Relaxed point defects in HC2Si2 (P3m1)

Each is one defect in a periodic cell, named by the atoms that it adds and removes. Nearby atoms may have rearranged, and its site needn't be the most stable one. Unless it was free, the lattice is the bulk crystal's, which may come from another functional.

One interstitial Si atom (C48H24Si49, charge -2), loosely relaxed in r2SCAN+rVV10:
121
Lattice="9.2487 5.3397 0 0 10.6795 0 0 0 12.3939" pbc="T T T"
H 0.024 0.026 0.131
H 0.002 5.322 0.129
H 3.033 5.284 0.129
H 6.136 5.335 0.116
H 1.505 7.991 0.127
H 4.618 7.995 0.129
H 7.697 7.961 0.132
H 6.11 10.656 0.128
H 7.696 13.311 0.12
H 4.777 13.391 0.149
H 1.275 2.777 0.231
H 3.089 10.435 0.194
C 3.056 5.31 1.232
C 6.149 5.322 1.219
C 1.513 7.976 1.23
C 4.609 7.974 1.232
C 7.678 7.984 1.235
C 6.136 10.654 1.232
C 9.222 10.664 1.232
C 4.653 13.344 1.246
C 7.694 13.326 1.223
C 9.239 16.005 1.234
C 1.446 2.694 1.318
C 3.069 10.568 1.284
Si 3.05 12.422 1.648
Si 1.508 4.449 1.849
Si 4.611 4.434 1.811
Si 3.062 7.091 1.799
Si 6.145 7.092 1.809
Si 1.515 9.747 1.831
Si 4.614 9.743 1.84
Si 7.684 9.767 1.797
Si 6.16 12.434 1.82
Si 9.225 12.436 1.809
Si 7.693 15.11 1.789
Si 9.208 7.099 1.85
C 3.065 12.438 3.628
C 1.522 4.449 3.718
C 4.606 4.437 3.693
C 3.065 7.1 3.689
C 6.147 7.096 3.701
C 9.217 7.094 3.718
C 1.515 9.766 3.709
C 4.618 9.762 3.713
C 7.687 9.77 3.684
C 6.155 12.436 3.697
C 9.23 12.442 3.701
C 7.692 15.112 3.681
Si 3.066 3.529 4.292
Si 1.529 6.219 4.327
Si 4.604 6.209 4.317
Si 7.691 6.206 4.324
Si 3.068 8.875 4.309
Si 6.154 8.878 4.322
Si 9.229 8.882 4.31
Si 7.689 11.547 4.314
Si 1.534 11.557 4.297
Si 4.601 11.556 4.293
Si 6.154 14.219 4.296
Si 9.229 14.221 4.321
C 3.073 3.54 6.178
C 1.535 6.214 6.21
C 4.615 6.207 6.206
C 7.702 6.209 6.205
C 3.074 8.87 6.186
C 6.155 8.88 6.203
C 9.226 8.889 6.181
C 1.535 11.555 6.185
C 4.612 11.555 6.18
C 7.693 11.552 6.197
C 6.168 14.226 6.171
C 9.239 14.222 6.207
Si 1.526 2.664 6.792
Si 3.075 5.306 6.827
Si 6.165 5.315 6.814
Si 1.537 7.992 6.819
Si 4.615 7.989 6.815
Si 7.701 7.995 6.811
Si 0.003 10.663 6.826
Si 3.074 10.65 6.793
Si 6.15 10.662 6.813
Si 9.235 10.659 6.808
Si 4.626 13.344 6.78
Si 7.698 13.335 6.81
C 4.647 13.35 8.642
C 1.529 2.665 8.661
C 3.082 5.311 8.733
C 6.176 5.324 8.693
C 1.539 7.986 8.71
C 4.623 7.985 8.707
C 7.709 7.994 8.694
C 3.086 10.634 8.651
C 0.012 10.664 8.727
C 6.155 10.665 8.713
C 9.232 10.668 8.683
C 7.701 13.333 8.701
Si 0.014 1.77 9.325
Si 1.517 4.428 9.3
Si 4.643 4.421 9.301
Si 3.083 7.095 9.315
Si 6.175 7.098 9.297
Si 1.563 9.778 9.314
Si 4.613 9.774 9.303
Si 7.706 9.772 9.291
Si 3.114 12.422 9.25
Si 6.149 12.449 9.308
Si 9.242 12.436 9.296
Si 7.712 15.112 9.301
H 4.765 4.437 10.788
H 1.379 4.488 10.783
H 3.095 7.109 10.814
H 6.182 7.088 10.797
H 9.149 7.134 10.812
H 1.604 9.683 10.806
H 4.615 9.724 10.8
H 7.733 9.759 10.793
H 9.243 12.425 10.796
H 6.185 12.466 10.803
H 7.699 15.082 10.802
H 3.042 3.331 11.324
Si 2.847 1.844 11.388

One interstitial Si atom (C48H24Si49, charge +3, atomic moments summing to 0.6 μB), loosely relaxed in r2SCAN+rVV10:
121
Lattice="9.2487 5.3397 0 0 10.6795 0 0 0 12.3939" pbc="T T T"
H 4.684 2.706 0.05
H 1.538 3.136 0.081
H 8.843 5.107 0.08
H 0 5.328 0.074
H 3.072 5.325 0.073
H 6.174 5.344 0.073
H 1.538 7.937 0.05
H 4.613 8.021 0.075
H 7.639 8.047 0.052
H 3.478 10.448 0.079
H 6.148 10.681 0.075
H 7.713 13.363 0.073
C 0.051 0.034 1.061
C 1.536 2.606 1.062
C 3.027 10.71 1.063
C 4.666 2.697 1.153
C 3.083 5.314 1.177
C 6.18 5.358 1.177
C 1.537 7.957 1.153
C 4.597 8.019 1.178
C 7.657 8.037 1.155
C 6.142 10.696 1.178
C 9.239 10.655 1.177
C 7.728 13.359 1.177
Si 3.181 1.837 1.769
Si 7.659 4.425 1.806
Si 1.538 4.502 1.806
Si 4.64 4.463 1.77
Si 3.082 7.096 1.771
Si 6.142 7.13 1.773
Si 9.144 7.178 1.771
Si 1.54 9.674 1.769
Si 4.667 9.763 1.806
Si 7.685 9.803 1.773
Si 9.244 12.437 1.771
Si 6.185 12.47 1.771
C 3.083 1.781 3.623
C 9.244 7.121 3.625
C 1.539 9.787 3.623
C 1.538 4.437 3.664
C 4.628 4.451 3.655
C 7.715 4.456 3.663
C -0.001 7.113 3.656
C 3.079 7.113 3.656
C 6.159 7.124 3.657
C 4.612 9.795 3.663
C 7.698 9.791 3.657
C 6.168 12.464 3.656
Si 1.54 0.889 4.254
Si 3.093 3.567 4.286
Si 6.16 3.556 4.296
Si 1.54 6.234 4.296
Si 4.623 6.229 4.294
Si 7.693 6.235 4.288
Si 3.083 8.884 4.287
Si 6.17 8.896 4.297
Si 9.236 8.907 4.288
Si 4.636 11.575 4.286
Si 7.706 11.569 4.294
Si 9.246 14.224 4.286
C 1.541 0.889 6.144
C 3.086 3.555 6.172
C 6.168 3.561 6.184
C 1.54 6.225 6.185
C 4.623 6.228 6.18
C 7.707 6.234 6.173
C 0.004 8.897 6.172
C 3.078 8.897 6.172
C 6.162 8.9 6.185
C 9.244 8.895 6.173
C 4.623 11.573 6.172
C 7.706 11.569 6.18
Si 1.542 2.669 6.773
Si 3.086 5.339 6.804
Si 6.164 5.34 6.804
Si 1.541 8.007 6.804
Si 4.623 8.005 6.804
Si 7.707 8.008 6.805
Si 0 10.678 6.773
Si 3.083 10.678 6.773
Si 6.168 10.681 6.804
Si 9.246 10.679 6.804
Si 4.625 13.348 6.804
Si 7.708 13.345 6.803
C 1.542 2.667 8.68
C 0 5.337 8.7
C 3.083 5.336 8.699
C 6.167 5.339 8.699
C 1.542 8.013 8.719
C 4.624 8.009 8.699
C 7.712 8.006 8.72
C 0.001 10.678 8.68
C 3.083 10.678 8.681
C 6.165 10.679 8.699
C 4.621 13.345 8.719
C 7.709 13.349 8.699
Si 0.012 1.772 9.255
Si 1.543 4.45 9.292
Si 4.626 4.454 9.312
Si 3.09 7.114 9.311
Si 6.161 7.114 9.311
Si 1.543 9.799 9.258
Si 4.629 9.786 9.292
Si 7.708 9.794 9.311
Si 3.074 12.452 9.257
Si 6.173 12.454 9.311
Si 9.244 12.454 9.312
Si 7.706 15.126 9.292
H 0.152 1.692 10.815
H 2.93 1.695 10.817
H 1.542 4.413 10.797
H 4.628 4.461 10.811
H 3.094 7.109 10.811
H 6.153 7.114 10.811
H 4.598 9.803 10.797
H 7.704 9.802 10.811
H 1.538 9.962 10.817
H 9.239 12.449 10.811
H 6.179 12.453 10.811
H 7.737 15.144 10.797
Si 1.536 0.891 12.368

One interstitial Si atom (C48H24Si49, charge -1, atomic moments summing to 0.3 μB), loosely relaxed in r2SCAN+rVV10:
121
Lattice="9.2487 5.3397 0 0 10.6795 0 0 0 12.3939" pbc="T T T"
H 0 5.319 0.125
H 3.055 5.281 0.13
H 6.141 5.326 0.123
H 1.508 7.989 0.125
H 4.623 7.991 0.127
H 7.69 7.963 0.127
H 0.014 10.673 0.13
H 6.115 10.662 0.13
H 7.698 13.307 0.124
H 1.285 2.766 0.194
H 3.077 10.424 0.193
H 4.836 13.423 0.182
C 3.064 5.305 1.234
C 6.155 5.319 1.227
C 1.518 7.971 1.228
C 4.612 7.971 1.23
C 7.681 7.981 1.23
C 6.14 10.653 1.234
C 9.226 10.658 1.228
C 7.701 13.321 1.227
C 9.24 15.995 1.234
C 1.455 2.679 1.281
C 3.068 10.562 1.282
C 4.674 13.353 1.272
Si 3.066 12.417 1.632
Si 1.514 4.439 1.831
Si 4.619 4.437 1.823
Si 3.066 7.088 1.794
Si 6.149 7.09 1.805
Si 9.212 7.092 1.832
Si 1.518 9.74 1.831
Si 4.617 9.74 1.834
Si 7.687 9.763 1.793
Si 6.17 12.43 1.829
Si 9.233 12.43 1.805
Si 7.696 15.103 1.792
C 3.069 12.436 3.621
C 1.524 4.437 3.709
C 4.611 4.436 3.705
C 3.068 7.095 3.688
C 6.151 7.094 3.701
C 9.224 7.091 3.708
C 1.517 9.758 3.71
C 4.619 9.756 3.713
C 7.689 9.765 3.685
C 6.161 12.431 3.706
C 9.233 12.434 3.7
C 7.695 15.105 3.686
Si 3.069 3.526 4.286
Si 1.531 6.209 4.32
Si 4.607 6.208 4.318
Si 7.694 6.201 4.317
Si 3.069 8.871 4.307
Si 6.155 8.874 4.32
Si 9.23 8.878 4.302
Si 7.693 11.541 4.315
Si 1.538 11.551 4.286
Si 4.602 11.55 4.287
Si 6.156 14.217 4.301
Si 9.232 14.214 4.319
C 3.071 3.537 6.18
C 1.53 6.208 6.208
C 4.611 6.207 6.208
C 7.7 6.21 6.202
C 3.07 8.868 6.19
C 6.152 8.877 6.208
C 9.224 8.886 6.18
C 7.689 11.549 6.2
C 1.533 11.553 6.179
C 4.608 11.552 6.179
C 6.163 14.225 6.182
C 9.236 14.218 6.209
Si 1.521 2.658 6.789
Si 3.071 5.309 6.825
Si 6.161 5.319 6.809
Si 1.533 7.986 6.821
Si 4.61 7.986 6.821
Si 7.698 7.991 6.816
Si 3.071 10.652 6.789
Si 6.145 10.663 6.814
Si 9.23 10.66 6.807
Si 4.62 13.336 6.79
Si 7.694 13.33 6.815
Si 9.247 16.003 6.816
C 1.511 2.668 8.654
C 3.073 5.309 8.734
C 6.168 5.326 8.688
C 1.532 7.987 8.714
C 4.612 7.986 8.714
C 7.696 7.996 8.706
C 3.073 10.639 8.651
C 6.146 10.665 8.713
C 9.225 10.667 8.684
C 4.631 13.345 8.656
C 7.695 13.335 8.706
C 9.247 16.005 8.715
Si 3.072 12.432 9.242
Si 0.002 1.773 9.308
Si 1.508 4.428 9.309
Si 4.637 4.424 9.312
Si 3.073 7.095 9.321
Si 6.161 7.098 9.303
Si 1.547 9.776 9.308
Si 4.6 9.776 9.306
Si 7.695 9.776 9.303
Si 9.234 12.437 9.302
Si 6.144 12.451 9.308
Si 7.701 15.115 9.306
H 1.365 4.495 10.788
H 4.772 4.479 10.793
H 3.074 7.11 10.819
H 6.163 7.087 10.802
H 9.212 7.131 10.802
H 1.567 9.75 10.803
H 4.587 9.755 10.802
H 7.709 9.778 10.801
H 9.23 12.423 10.801
H 6.17 12.466 10.803
H 7.684 15.113 10.804
H 3.055 3.377 11.315
Si 3.033 1.883 11.413

One interstitial C atom (C49H24Si48, charge +2), loosely relaxed in r2SCAN+rVV10:
121
Lattice="9.2487 5.3397 0 0 10.6795 0 0 0 12.3939" pbc="T T T"
H 1.534 2.706 0.097
H 4.622 2.713 0.092
H 3.085 5.388 0.098
H 6.179 5.359 0.108
H 1.537 7.925 0.129
H 4.611 8.069 0.107
H 7.706 8.053 0.094
H 6.148 10.701 0.105
H 9.24 10.728 0.098
H 7.715 13.414 0.109
H 9.115 5.378 0.204
H 3.215 10.704 0.178
C 1.54 2.7 1.203
C 4.623 2.707 1.197
C 3.081 5.377 1.202
C 6.165 5.375 1.212
C 1.538 8.031 1.225
C 7.704 8.048 1.199
C 4.618 8.051 1.211
C 6.162 10.715 1.209
C 9.245 10.717 1.202
C 7.709 13.393 1.213
C 9.223 5.378 1.288
C 3.106 10.715 1.265
Si 3.089 1.821 1.786
Si 1.54 4.489 1.768
Si 4.622 4.487 1.771
Si 7.691 4.481 1.818
Si 3.085 7.151 1.787
Si 6.161 7.158 1.769
Si 9.241 7.165 1.791
Si 1.542 9.823 1.785
Si 4.638 9.82 1.813
Si 7.706 9.828 1.772
Si 6.169 12.497 1.768
Si 9.243 12.491 1.789
C 3.088 1.826 3.68
C 1.541 4.489 3.673
C 4.627 4.489 3.676
C 7.699 4.484 3.705
C 3.084 7.153 3.682
C 6.161 7.16 3.67
C 9.245 7.168 3.683
C 1.543 9.823 3.681
C 4.633 9.823 3.702
C 7.705 9.828 3.676
C 6.169 12.5 3.67
C 9.245 12.493 3.684
Si 1.543 0.932 4.256
Si 3.086 3.606 4.271
Si 6.162 3.594 4.289
Si 1.542 6.268 4.287
Si 4.625 6.268 4.286
Si 7.697 6.273 4.272
Si 3.086 8.929 4.281
Si 6.171 8.934 4.288
Si 9.247 8.946 4.272
Si 4.637 11.611 4.272
Si 7.707 11.607 4.287
Si 9.248 14.27 4.282
C 1.544 0.932 6.165
C 3.092 3.607 6.192
C 6.173 3.603 6.2
C 1.543 6.268 6.191
C 4.624 6.269 6.19
C 7.695 6.276 6.173
C 0.001 8.931 6.183
C 3.086 8.929 6.183
C 6.162 8.942 6.2
C 9.243 8.948 6.193
C 4.639 11.616 6.175
C 7.711 11.609 6.192
Si 1.543 2.721 6.708
Si 9.235 5.373 6.718
Si 3.102 10.71 6.722
Si 4.641 2.713 6.761
Si 0.004 5.393 6.808
Si 3.084 5.393 6.806
Si 6.158 5.384 6.8
Si 1.544 8.045 6.795
Si 4.625 8.043 6.805
Si 7.696 8.053 6.76
Si 6.178 10.723 6.802
Si 7.712 13.382 6.804
C 9.233 5.376 8.632
C 3.107 10.715 8.639
C 1.546 2.712 8.742
C 4.635 2.716 8.736
C 0.007 5.387 8.711
C 3.082 5.386 8.709
C 6.16 5.383 8.701
C 1.545 8.06 8.695
C 4.628 8.051 8.706
C 7.703 8.057 8.735
C 6.176 10.721 8.705
C 7.71 13.392 8.703
Si 3.107 1.803 8.968
Si 9.233 7.143 8.964
Si 1.548 9.843 9.22
Si 1.545 4.532 9.332
Si 4.62 4.516 9.328
Si 7.69 4.486 9.29
Si 6.148 7.147 9.329
Si 0.008 7.174 9.318
Si 3.083 7.172 9.318
Si 4.647 9.824 9.298
Si 7.72 9.856 9.33
Si 6.194 12.488 9.329
H 1.547 4.488 10.823
H 4.641 4.499 10.82
H 7.746 4.514 10.784
H 0.011 7.174 10.814
H 3.078 7.17 10.813
H 6.157 7.161 10.821
H 7.701 9.835 10.822
H 4.576 9.855 10.791
H 6.185 12.506 10.821
C 1.489 10.26 10.997
H 0.523 10.743 11.142
H 2.258 11.014 11.187
H 1.591 9.465 11.725

One interstitial C atom (C49H24Si48, charge +4), loosely relaxed in r2SCAN+rVV10:
121
Lattice="9.2487 5.3397 0 0 10.6795 0 0 0 12.3939" pbc="T T T"
C 2.201 1.291 0.09
H 4.655 2.69 0.097
H 6.166 5.335 0.085
H 9.153 5.293 0.111
H 0.051 5.378 0.07
H 3.067 5.371 0.075
H 1.543 8.025 0.068
H 4.684 8.042 0.069
H 7.709 8.005 0.074
H 6.185 10.645 0.075
H 7.702 13.36 0.084
H 1.317 3.166 0.155
H 3.42 10.288 0.175
C 1.532 2.321 0.829
C 2.764 10.881 0.831
C 4.668 2.698 1.2
C 0.017 5.349 1.171
C 3.107 5.349 1.177
C 6.155 5.347 1.188
C 9.159 5.294 1.215
C 1.562 8.032 1.172
C 4.637 8.02 1.17
C 7.729 8.022 1.177
C 6.186 10.696 1.176
C 7.706 13.34 1.187
Si 7.656 4.423 1.808
Si 4.648 4.477 1.796
Si 9.176 7.039 1.788
Si 6.199 7.101 1.789
Si 0 7.163 1.785
Si 3.092 7.16 1.785
Si 1.433 9.781 1.783
Si 7.748 9.784 1.788
Si 6.197 12.467 1.795
Si 3.198 1.852 1.852
Si 1.565 4.728 1.883
Si 4.893 9.659 1.891
C 1.555 9.802 3.649
C 0.015 1.787 3.653
C 3.085 1.786 3.676
C 1.553 4.444 3.674
C 7.702 4.449 3.686
C 4.635 4.461 3.677
C 0.012 7.131 3.667
C 3.096 7.129 3.665
C 6.18 7.126 3.67
C 4.626 9.802 3.674
C 7.722 9.798 3.667
C 6.18 12.465 3.675
Si 1.535 0.887 4.298
Si 3.112 3.585 4.312
Si 6.176 3.566 4.318
Si 4.639 6.24 4.311
Si 7.712 6.224 4.31
Si 1.551 6.272 4.32
Si 3.078 8.898 4.297
Si 6.21 8.886 4.325
Si 9.246 8.898 4.3
Si 4.66 11.583 4.306
Si 7.724 11.579 4.31
Si 9.246 14.248 4.308
C 1.55 0.894 6.182
C 0.006 3.568 6.185
C 3.093 3.565 6.192
C 6.18 3.567 6.204
C 1.555 6.233 6.193
C 4.636 6.238 6.193
C 7.719 6.237 6.192
C 0.013 8.906 6.19
C 3.094 8.899 6.183
C 6.177 8.908 6.195
C 4.635 11.575 6.187
C 7.722 11.576 6.192
Si 1.541 2.678 6.775
Si 0.012 5.348 6.82
Si 3.099 5.354 6.82
Si 6.177 5.35 6.825
Si 1.549 8.016 6.819
Si 4.639 8.013 6.819
Si 7.719 8.01 6.822
Si 0.004 10.68 6.816
Si 3.093 10.672 6.772
Si 6.189 10.685 6.819
Si 4.649 13.361 6.786
Si 7.724 13.352 6.824
C 1.548 2.676 8.726
C 0.018 5.343 8.712
C 3.096 5.349 8.713
C 6.175 5.346 8.717
C 1.555 8.015 8.709
C 4.638 8.018 8.711
C 7.721 8.014 8.712
C 0.007 10.68 8.707
C 3.095 10.675 8.725
C 6.185 10.683 8.71
C 4.644 13.357 8.735
C 7.721 13.352 8.716
Si 3.099 12.463 8.982
Si 1.559 4.477 9.32
Si 4.636 4.48 9.33
Si 0.016 7.124 9.324
Si 3.098 7.133 9.321
Si 6.179 7.126 9.324
Si 9.24 7.106 9.316
Si 1.529 9.783 9.316
Si 4.662 9.786 9.318
Si 7.73 9.791 9.321
Si 6.202 12.449 9.329
Si 7.714 15.13 9.325
H 0.006 1.779 10.815
H 1.559 4.445 10.823
H 4.637 4.454 10.828
H 0.022 7.119 10.823
H 3.096 7.128 10.821
H 6.178 7.133 10.823
H 1.545 9.786 10.815
H 4.638 9.797 10.819
H 7.723 9.794 10.821
H 6.178 12.462 10.827
H 7.723 15.135 10.822
H 2.467 1.453 11.429

One interstitial C atom (C49H24Si48, charge -2), loosely relaxed in r2SCAN+rVV10:
121
Lattice="9.2487 5.3397 0 0 10.6795 0 0 0 12.3939" pbc="T T T"
H 1.541 2.727 0.117
H 4.627 2.671 0.094
H 3.089 5.331 0.096
H 6.19 5.344 0.105
H 0.025 5.354 0.104
H 1.536 8.035 0.102
H 4.643 8.027 0.1
H 7.722 8.012 0.098
H -0.001 10.663 0.105
H 3.108 10.667 0.114
H 6.164 10.69 0.095
H 7.734 13.37 0.104
C 0.007 0.006 1.209
C 1.549 2.689 1.218
C 4.633 2.676 1.198
C 3.095 5.344 1.199
C 6.179 5.346 1.209
C 0.014 5.351 1.208
C 1.552 8.015 1.206
C 4.638 8.017 1.203
C 7.715 8.02 1.202
C 3.101 10.678 1.219
C 6.175 10.69 1.198
C 7.721 13.36 1.207
Si 0.007 1.789 1.778
Si 1.555 4.461 1.794
Si 4.637 4.455 1.779
Si 7.72 4.457 1.796
Si 0.015 7.13 1.788
Si 3.095 7.124 1.771
Si 6.18 7.128 1.782
Si 1.553 9.795 1.783
Si 4.638 9.797 1.788
Si 7.717 9.8 1.773
Si 3.092 12.463 1.779
Si 6.178 12.469 1.777
C 0.007 1.786 3.668
C 3.092 1.786 3.672
C 1.556 4.461 3.679
C 4.64 4.454 3.671
C 0.014 7.13 3.68
C 3.098 7.12 3.659
C 6.18 7.126 3.673
C 1.55 9.794 3.674
C 4.639 9.796 3.674
C 7.715 9.803 3.661
C 6.179 12.468 3.668
C 7.717 15.133 3.69
Si 1.546 0.894 4.3
Si 0.006 3.57 4.287
Si 3.1 3.564 4.3
Si 1.558 6.239 4.305
Si 4.639 6.235 4.295
Si 7.721 6.236 4.312
Si 0.015 8.908 4.321
Si 3.095 8.897 4.286
Si 6.181 8.908 4.298
Si 4.638 11.579 4.296
Si 7.721 11.579 4.298
Si 6.174 14.24 4.315
C 1.546 0.896 6.177
C 0 3.574 6.153
C 3.099 3.565 6.181
C 1.558 6.241 6.186
C 4.641 6.233 6.179
C 7.722 6.232 6.193
C 0.016 8.912 6.207
C 3.097 8.888 6.15
C 6.183 8.907 6.176
C 4.638 11.576 6.174
C 7.721 11.581 6.185
C 6.167 14.234 6.213
Si 1.535 2.688 6.785
Si 0.018 5.344 6.802
Si 3.099 5.346 6.81
Si 6.182 5.344 6.821
Si 1.566 8.03 6.849
Si 4.64 8.018 6.799
Si 7.731 8.013 6.828
Si 3.093 10.659 6.775
Si 6.18 10.685 6.806
Si 7.726 13.357 6.832
Si 0.017 0.014 6.867
Si 4.615 13.337 6.853
C 1.549 2.729 8.616
C 3.12 10.637 8.592
C 6.172 5.338 8.705
C 0.018 5.355 8.686
C 3.109 5.356 8.697
C 9.245 5.351 8.74
C 1.58 8.046 8.713
C 4.654 8.012 8.683
C 7.759 8.005 8.684
C 6.192 10.685 8.693
C 7.723 13.354 8.724
C 4.6 13.323 8.788
Si 1.562 4.454 9.261
Si 4.631 4.453 9.32
Si 7.73 4.467 9.318
Si 0.054 7.144 9.303
Si 3.096 7.149 9.286
Si 6.22 7.139 9.279
Si 4.624 9.804 9.252
Si 7.738 9.767 9.278
Si 2.962 12.363 9.335
Si 6.183 12.449 9.326
Si 0.192 1.738 9.517
Si 1.561 9.973 9.596
C 1.9 11.63 10.628
H 1.571 4.437 10.766
H 4.634 4.508 10.819
H 7.646 4.453 10.815
H 0.028 7.065 10.798
H 3.131 7.128 10.79
H 6.19 7.138 10.781
H 1.039 9.232 10.836
H 4.604 9.813 10.755
H 7.731 9.794 10.78
H 6.224 12.416 10.825
H 8.836 7.388 10.862
H 1.739 1.09 11.682

One interstitial C atom (C49H24Si48, charge +1, atomic moments summing to 0.4 μB), loosely relaxed in r2SCAN+rVV10:
121
Lattice="9.2487 5.3397 0 0 10.6795 0 0 0 12.3939" pbc="T T T"
H 1.54 2.7 0.098
H 4.613 2.708 0.093
H 3.084 5.38 0.101
H 6.173 5.358 0.108
H 1.533 7.932 0.132
H 4.612 8.064 0.105
H 7.712 8.05 0.096
H 6.154 10.703 0.103
H 9.243 10.722 0.101
H 7.714 13.407 0.108
H 9.122 5.384 0.203
H 3.195 10.712 0.17
C 1.538 2.699 1.204
C 4.621 2.707 1.198
C 3.08 5.376 1.205
C 6.163 5.374 1.212
C 1.538 8.031 1.228
C 4.619 8.05 1.209
C 7.707 8.047 1.201
C 6.164 10.714 1.207
C 9.246 10.715 1.205
C 7.707 13.391 1.212
C 9.222 5.379 1.287
C 3.102 10.714 1.259
Si 3.088 1.819 1.787
Si 1.541 4.485 1.774
Si 4.621 4.484 1.776
Si 7.691 4.481 1.816
Si 3.086 7.151 1.789
Si 6.162 7.157 1.771
Si 9.243 7.163 1.799
Si 1.541 9.824 1.789
Si 4.636 9.822 1.807
Si 7.706 9.826 1.776
Si 6.165 12.496 1.77
Si 9.242 12.49 1.791
C -0.001 1.827 3.686
C 3.086 1.824 3.678
C 1.543 4.489 3.675
C 4.623 4.488 3.678
C 7.698 4.484 3.697
C 3.084 7.153 3.68
C 6.162 7.16 3.668
C 1.543 9.822 3.681
C 4.633 9.824 3.692
C 7.707 9.828 3.676
C 6.168 12.499 3.667
C 9.245 12.493 3.683
Si 1.546 0.931 4.271
Si 0.002 3.604 4.283
Si 3.083 3.6 4.286
Si 6.162 3.595 4.29
Si 1.542 6.267 4.29
Si 4.624 6.267 4.289
Si 7.699 6.272 4.275
Si 3.089 8.931 4.284
Si 6.17 8.935 4.288
Si 4.634 11.611 4.279
Si 7.705 11.607 4.289
Si 9.246 14.272 4.283
C 1.548 0.927 6.17
C 0.002 3.607 6.191
C 3.088 3.603 6.197
C 6.17 3.603 6.184
C 1.543 6.268 6.19
C 4.622 6.27 6.188
C 7.696 6.277 6.168
C 0.001 8.93 6.178
C 3.087 8.933 6.175
C 6.163 8.943 6.191
C 4.638 11.618 6.169
C 7.71 11.608 6.189
Si 9.238 5.376 6.724
Si 1.547 2.706 6.755
Si 4.639 2.711 6.786
Si 0.004 5.388 6.807
Si 3.084 5.385 6.808
Si 6.16 5.38 6.792
Si 1.548 8.048 6.792
Si 4.623 8.047 6.8
Si 7.701 8.055 6.763
Si 3.106 10.717 6.752
Si 6.171 10.725 6.799
Si 7.707 13.386 6.796
C 9.233 5.375 8.622
C 3.108 10.727 8.624
C 1.556 2.706 8.744
C 4.645 2.722 8.688
C 0.01 5.388 8.709
C 3.083 5.385 8.71
C 6.161 5.385 8.691
C 1.546 8.06 8.692
C 4.629 8.055 8.699
C 7.699 8.061 8.712
C 6.173 10.724 8.699
C 7.711 13.391 8.695
Si 9.246 7.153 8.98
Si 3.127 1.808 9.223
Si 1.562 9.855 9.21
Si 1.547 4.516 9.334
Si 4.626 4.495 9.313
Si 7.695 4.489 9.276
Si 0.006 7.175 9.31
Si 3.086 7.172 9.31
Si 6.152 7.152 9.311
Si 4.627 9.837 9.288
Si 7.716 9.854 9.315
Si 6.176 12.501 9.311
H 1.547 4.506 10.828
H 4.641 4.488 10.808
H 7.735 4.516 10.772
H 0.009 7.174 10.807
H 3.081 7.173 10.807
H 6.17 7.164 10.805
H 7.703 9.822 10.81
H 4.581 9.854 10.785
H 6.177 12.507 10.806
C 1.48 10.26 10.987
H 0.491 10.692 11.139
H 2.213 11.065 11.152
H 1.64 9.475 11.714

One interstitial C atom (C49H24Si48, charge +3, atomic moments summing to 0.5 μB), loosely relaxed in r2SCAN+rVV10:
121
Lattice="9.2487 5.3397 0 0 10.6795 0 0 0 12.3939" pbc="T T T"
H 4.696 2.712 0.1
H 0.044 5.335 0.081
H 6.16 5.349 0.09
H 9.18 5.307 0.104
H 3.101 5.362 0.083
H 1.539 8.004 0.078
H 7.701 8.013 0.078
H 4.636 8.058 0.08
H 6.191 10.689 0.083
H 7.713 13.347 0.09
C 2.233 1.29 0.169
H 1.327 3.149 0.17
H 3.392 10.255 0.169
C 1.541 2.387 0.94
C 2.842 10.821 0.943
C 4.697 2.714 1.2
C 0.031 5.311 1.184
C 9.175 5.3 1.207
C 3.116 5.351 1.185
C 6.16 5.365 1.193
C 1.549 8.009 1.181
C 7.71 8.021 1.181
C 4.612 8.058 1.183
C 6.19 10.707 1.186
C 7.725 13.338 1.194
Si 3.231 1.869 1.843
Si 7.67 4.431 1.793
Si 4.658 4.488 1.796
Si 1.592 4.587 1.836
Si 0.013 7.125 1.78
Si 6.174 7.133 1.78
Si 9.183 7.055 1.77
Si 3.087 7.15 1.781
Si 1.451 9.768 1.768
Si 4.763 9.773 1.834
Si 7.734 9.781 1.782
Si 6.215 12.472 1.796
C 1.548 9.797 3.649
C 0.009 1.784 3.651
C 3.095 1.788 3.674
C 1.557 4.438 3.67
C 7.703 4.45 3.681
C 4.636 4.462 3.68
C 0.011 7.121 3.668
C 3.092 7.128 3.666
C 6.17 7.132 3.668
C 4.621 9.812 3.67
C 7.718 9.796 3.667
C 6.182 12.466 3.681
Si 1.535 0.887 4.28
Si 3.109 3.581 4.308
Si 6.176 3.567 4.31
Si 4.635 6.243 4.305
Si 7.708 6.23 4.295
Si 1.551 6.252 4.303
Si -0.001 8.902 4.295
Si 3.078 8.902 4.287
Si 6.189 8.898 4.303
Si 9.248 8.896 4.288
Si 4.656 11.582 4.308
Si 7.724 11.573 4.306
C 1.549 0.895 6.176
C 0.003 3.566 6.181
C 3.094 3.564 6.194
C 6.182 3.569 6.203
C 1.551 6.229 6.187
C 4.634 6.238 6.193
C 7.716 6.236 6.185
C 0.01 8.904 6.185
C 3.089 8.9 6.181
C 6.17 8.908 6.186
C 4.634 11.577 6.194
C 7.72 11.573 6.194
Si 0.001 0.001 6.807
Si 1.539 2.678 6.769
Si 4.648 2.683 6.784
Si 0.01 5.345 6.814
Si 3.095 5.355 6.815
Si 6.176 5.352 6.819
Si 1.546 8.012 6.811
Si 4.635 8.014 6.813
Si 7.712 8.011 6.81
Si 3.09 10.672 6.768
Si 6.186 10.681 6.815
Si 7.724 13.351 6.819
C 1.544 2.674 8.723
C 0.014 5.34 8.709
C 3.094 5.348 8.711
C 6.175 5.346 8.712
C 1.551 8.013 8.703
C 4.632 8.019 8.707
C 7.716 8.014 8.702
C 0.006 10.682 8.703
C 3.09 10.677 8.724
C 6.179 10.683 8.71
C 4.643 13.358 8.738
C 7.719 13.351 8.712
Si 3.095 12.464 8.989
Si 1.556 4.475 9.317
Si 4.635 4.482 9.329
Si 0.013 7.121 9.319
Si 3.093 7.132 9.317
Si 6.175 7.127 9.318
Si 9.234 7.108 9.317
Si 1.527 9.78 9.317
Si 4.656 9.786 9.317
Si 7.724 9.788 9.316
Si 6.201 12.449 9.329
Si 7.713 15.13 9.321
H 1.554 4.444 10.818
H 4.636 4.459 10.825
H 0.02 7.12 10.817
H 3.091 7.131 10.816
H 6.177 7.134 10.816
H 9.245 7.13 10.813
H 1.551 9.783 10.814
H 4.627 9.798 10.817
H 7.722 9.788 10.815
H 6.181 12.462 10.825
H 7.718 15.134 10.817
H 2.537 1.464 11.526
